Relaxed structures: Fm-3m Co2FeAl(100) on Fm-3m La(100)

4 cells of Co2FeAl(100) on 5 of La(100), with [01-1] along [01-3]; the film is strained by +4.1% and +4.1% in the plane and −4.5% along its normal. The learned potential PET-MAD placed the film on the substrate, for up to three pairs of terminations. DFT then relaxed up to 6 Å on each side of the interface, with the rest of the substrate held and the rest of the film rigid, and the same atoms of each slab alone.

The interface (20 Al, 40 Co, 20 Fe and 25 La atoms), relaxed in r2SCAN+rVV10:
105
Lattice="3.7156 7.4313 0 -7.4313 3.7156 0 0 0 38.4" pbc="T T F"
La -3.711 3.695 6.874
La 0.005 3.695 6.874
La -3.711 7.411 6.874
La 0.004 7.411 6.874
La -3.711 11.127 6.874
La -1.851 1.846 9.222
La -5.566 5.562 9.222
La -1.851 5.562 9.222
La 1.865 5.562 9.222
La -1.851 9.277 9.222
La 0 0 11.94
La -3.716 3.716 11.94
La 0 3.716 11.94
La -3.716 7.431 11.94
La 0 7.431 11.94
La -1.861 1.855 14.463
La 1.865 5.533 14.528
La -5.537 5.58 14.534
La -1.866 5.606 14.536
La -1.893 9.279 14.531
La -3.718 7.422 17.37
La 0.2 3.536 17.565
La -3.545 3.908 17.564
La 3.54 7.218 17.564
La -0.206 7.596 17.563
Co 1.897 4.8 19.333
Co -4.816 5.598 19.332
Co -1.897 6.315 19.329
Co -2.617 9.235 19.33
Co 0.02 1.024 19.436
Co -3.736 2.66 19.435
Co -1.041 3.717 19.437
Co 1.038 7.392 19.434
Al -3.715 7.415 20.636
Al -1.859 1.839 20.727
Fe 0.943 2.866 20.708
Al -5.574 3.699 20.693
Fe -2.883 4.643 20.706
Al -0.002 5.557 20.693
Fe 2.882 6.472 20.708
Fe -0.944 8.248 20.706
Co 0.019 0.935 22.062
Co -3.736 2.747 22.062
Co -0.953 3.718 22.062
Co 1.879 4.65 22.059
Co -4.667 5.579 22.059
Co -1.88 6.463 22.059
Co 0.951 7.395 22.062
Co -2.765 9.251 22.059
Fe -1.859 1.841 23.423
Al 0.92 2.787 23.426
Fe -5.574 3.699 23.424
Al -2.805 4.619 23.425
Fe -0.001 5.556 23.424
Al 2.803 6.494 23.426
Fe -3.716 7.414 23.424
Al -0.921 8.326 23.425
Co -0.001 0.912 24.793
Co -3.716 2.769 24.793
Co -0.93 3.698 24.793
Co 1.857 4.627 24.793
Co -4.645 5.556 24.793
Co -1.859 6.485 24.793
Co 0.928 7.414 24.793
Co -2.788 9.272 24.793
Al -1.859 1.841 26.141
Fe 0.928 2.769 26.141
Al -5.574 3.698 26.141
Fe -2.788 4.627 26.141
Al -0.001 5.556 26.141
Fe 2.786 6.485 26.141
Al -3.716 7.414 26.141
Fe -0.93 8.343 26.141
Co -0.001 0.912 27.488
Co -3.716 2.769 27.488
Co -0.93 3.698 27.488
Co 1.857 4.627 27.488
Co -4.645 5.556 27.488
Co -1.859 6.485 27.488
Co 0.928 7.414 27.488
Co -2.788 9.272 27.488
Fe -1.859 1.841 28.835
Al 0.928 2.769 28.835
Fe -5.574 3.698 28.835
Al -2.788 4.627 28.835
Fe -0.001 5.556 28.835
Al 2.786 6.485 28.835
Fe -3.716 7.414 28.835
Al -0.93 8.343 28.835
Co -0.001 0.912 30.183
Co -3.716 2.769 30.183
Co -0.93 3.698 30.183
Co 1.857 4.627 30.183
Co -4.645 5.556 30.183
Co -1.859 6.485 30.183
Co 0.928 7.414 30.183
Co -2.788 9.272 30.183
Al -1.859 1.841 31.53
Fe 0.928 2.769 31.53
Al -5.574 3.698 31.53
Fe -2.788 4.627 31.53
Al -0.001 5.556 31.53
Fe 2.786 6.485 31.53
Al -3.716 7.414 31.53
Fe -0.93 8.343 31.53

The strained slab of Fm-3m Co2FeAl(100) alone (20 Al, 40 Co and 20 Fe atoms), relaxed in r2SCAN+rVV10:
80
Lattice="3.7156 7.4313 0 -7.4313 3.7156 0 0 0 25.6" pbc="T T F"
Co -0.004 0.899 6.713
Co -3.719 2.757 6.713
Co -0.933 3.686 6.667
Co 1.854 4.614 6.713
Co -4.648 5.543 6.667
Co -1.862 6.472 6.713
Co 0.925 7.401 6.667
Co -2.79 9.259 6.667
Al -1.862 1.828 8.044
Fe 0.925 2.757 7.985
Al -5.577 3.686 8.044
Fe -2.791 4.614 7.985
Al -0.004 5.543 8.044
Fe 2.783 6.472 7.985
Al -3.719 7.401 8.044
Fe -0.933 8.33 7.985
Co -0.004 0.899 9.408
Co -3.719 2.757 9.408
Co -0.933 3.686 9.374
Co 1.854 4.615 9.408
Co -4.648 5.543 9.374
Co -1.862 6.472 9.408
Co 0.925 7.401 9.374
Co -2.791 9.259 9.374
Al 0.925 2.757 10.75
Al -2.791 4.614 10.75
Al 2.783 6.472 10.75
Al -0.933 8.33 10.75
Fe -1.862 1.828 10.76
Fe -5.577 3.686 10.76
Fe -0.004 5.543 10.76
Fe -3.719 7.401 10.76
Co -0.004 0.899 12.126
Co -3.719 2.757 12.126
Co -0.933 3.686 12.126
Co 1.854 4.615 12.126
Co -4.648 5.543 12.126
Co -1.862 6.472 12.126
Co 0.925 7.401 12.126
Co -2.791 9.259 12.126
Al -1.862 1.828 13.474
Fe 0.925 2.757 13.474
Al -5.577 3.686 13.474
Fe -2.791 4.614 13.474
Al -0.004 5.543 13.474
Fe 2.783 6.472 13.474
Al -3.719 7.401 13.474
Fe -0.933 8.33 13.474
Co -0.004 0.899 14.821
Co -3.719 2.757 14.821
Co -0.933 3.686 14.821
Co 1.854 4.615 14.821
Co -4.648 5.543 14.821
Co -1.862 6.472 14.821
Co 0.925 7.401 14.821
Co -2.791 9.259 14.821
Fe -1.862 1.828 16.168
Al 0.925 2.757 16.168
Fe -5.577 3.686 16.168
Al -2.791 4.614 16.168
Fe -0.004 5.543 16.168
Al 2.783 6.472 16.168
Fe -3.719 7.401 16.168
Al -0.933 8.33 16.168
Co -0.004 0.899 17.516
Co -3.719 2.757 17.516
Co -0.933 3.686 17.516
Co 1.854 4.615 17.516
Co -4.648 5.543 17.516
Co -1.862 6.472 17.516
Co 0.925 7.401 17.516
Co -2.791 9.259 17.516
Al -1.862 1.828 18.863
Fe 0.925 2.757 18.863
Al -5.577 3.686 18.863
Fe -2.791 4.614 18.863
Al -0.004 5.543 18.863
Fe 2.783 6.472 18.863
Al -3.719 7.401 18.863
Fe -0.933 8.33 18.863

The strained slab of Fm-3m Co2FeAl(100) alone (20 Al, 40 Co and 20 Fe atoms), relaxed in r2SCAN+rVV10:
80
Lattice="3.7156 7.4313 0 -7.4313 3.7156 0 0 0 25.6" pbc="T T F"
Al -0.963 0.955 6.658
Al -4.679 2.813 6.658
Fe -1.891 3.742 6.735
Al 0.895 4.671 6.658
Fe -5.607 5.599 6.735
Al -2.821 6.529 6.658
Fe -0.033 7.457 6.735
Fe -3.749 9.315 6.735
Co -2.821 1.884 7.93
Co -0.033 2.812 7.931
Co -6.536 3.742 7.93
Co -3.749 4.67 7.931
Co -0.963 5.6 7.93
Co 1.825 6.528 7.931
Co -4.678 7.458 7.93
Co -1.891 8.386 7.931
Fe -0.962 0.955 9.408
Fe -4.678 2.812 9.408
Al -1.891 3.742 9.391
Fe 0.895 4.67 9.408
Al -5.607 5.599 9.391
Fe -2.82 6.528 9.408
Al -0.033 7.457 9.391
Al -3.749 9.315 9.391
Co -2.82 1.884 10.725
Co -0.033 2.813 10.727
Co -6.536 3.742 10.725
Co -3.749 4.671 10.727
Co -0.962 5.599 10.725
Co 1.824 6.528 10.727
Co -4.678 7.457 10.725
Co -1.891 8.386 10.727
Al -0.962 0.955 12.126
Al -4.678 2.813 12.126
Fe -1.891 3.742 12.126
Al 0.895 4.671 12.126
Fe -5.607 5.599 12.126
Al -2.82 6.528 12.126
Fe -0.033 7.457 12.126
Fe -3.749 9.315 12.126
Co -2.82 1.884 13.474
Co -0.033 2.813 13.474
Co -6.536 3.742 13.474
Co -3.749 4.671 13.474
Co -0.962 5.599 13.474
Co 1.824 6.528 13.474
Co -4.678 7.457 13.474
Co -1.891 8.386 13.474
Fe -0.962 0.955 14.821
Fe -4.678 2.813 14.821
Al -1.891 3.742 14.821
Fe 0.895 4.671 14.821
Al -5.607 5.599 14.821
Fe -2.82 6.528 14.821
Al -0.033 7.457 14.821
Al -3.749 9.315 14.821
Co -2.82 1.884 16.168
Co -0.033 2.813 16.168
Co -6.536 3.742 16.168
Co -3.749 4.671 16.168
Co -0.962 5.599 16.168
Co 1.824 6.528 16.168
Co -4.678 7.457 16.168
Co -1.891 8.386 16.168
Al -0.962 0.955 17.516
Al -4.678 2.813 17.516
Fe -1.891 3.742 17.516
Al 0.895 4.671 17.516
Fe -5.607 5.599 17.516
Al -2.82 6.528 17.516
Fe -0.033 7.457 17.516
Fe -3.749 9.315 17.516
Co -2.82 1.884 18.863
Co -0.033 2.813 18.863
Co -6.536 3.742 18.863
Co -3.749 4.671 18.863
Co -0.962 5.599 18.863
Co 1.824 6.528 18.863
Co -4.678 7.457 18.863
Co -1.891 8.386 18.863
